Cs2HgPo2 (C2/m)

The starting structure is a guess, made by putting other elements into another crystal's structure, with its cell estimated from like compounds, by learned potentials and a fit to DFT's volumes.

Method
We optimised the atoms and lattice with plane-wave PBEsol in our DFT code, keeping the symmetry. We then ran the hybrid HSE06 (our DFT code) and PBEsol+SOC (VASP) on the result. For comparison we relaxed it with the machine-learned potential PET-MAD-S 1.6.

Computing times, on virtual CPUs of a shared AMD EPYC server
Method | k-points | One run
PBEsol (our DFT code) | 5×5×5 | 92 s on 1 CPU
PBEsol+SOC (VASP) | 5×5×5 | not given
B1WC (VASP) | 3×3×3 | not given
HSE06 (our DFT code) | 3×3×3 | 70 s on 2 CPUs
PET-MAD-S 1.6 | n/a | under 1 s on 1 CPU
One run is the wall time to compute the 5-atom cell from scratch, at fixed geometry with those k-points, plus any analysis of its bands, orbitals and charges, which differs between methods.

Spin-orbit coupling splits the 6p bands of Po by 2 eV or more, so the gaps, masses and densities of states of a method without it are rough.

Structure
The crystal is monoclinic (C2/m). Its primitive cell in extended XYZ format, in Å:
5
Lattice="3.73 2.9183 -8.3763 3.73 -2.9183 -8.3763 -5.2877 0 0.0788" pbc="T T T"
Cs 1.738 0 -5.827
Cs 0.434 0 -10.847
Hg 0 0 0
Po -0.657 0 -2.634
Po 2.83 0 -14.04

Properties
Property | Method and value
Band gap (eV) | PBEsol gives 0.77, HSE06 gives 1.45, PBEsol+SOC gives 0.48
Formation energy (eV/atom) | PBEsol gives −0.611, PET-MAD-S 1.6 gives −0.795
Volume per atom (Å³) | PBEsol gives 51.36, PET-MAD-S 1.6 gives 51.43
Harmonic-mean electron mass (m_e) | PBEsol gives 0.255
Harmonic-mean hole mass (m_e) | PBEsol gives 0.51
Highest TO phonon at Γ (cm⁻¹) | PBEsol gives 170, PET-MAD-S 1.6 gives 172

In PBEsol the gap is indirect; the valence edge is mainly Po p. r2SCAN in our DFT code has no result, as it relaxes the parent to another structure. r2SCAN in the program VASP has no result, as it relaxes the parent to another structure.

Stability
At 0 K, PBEsol finds a vibration that is very soft or unstable.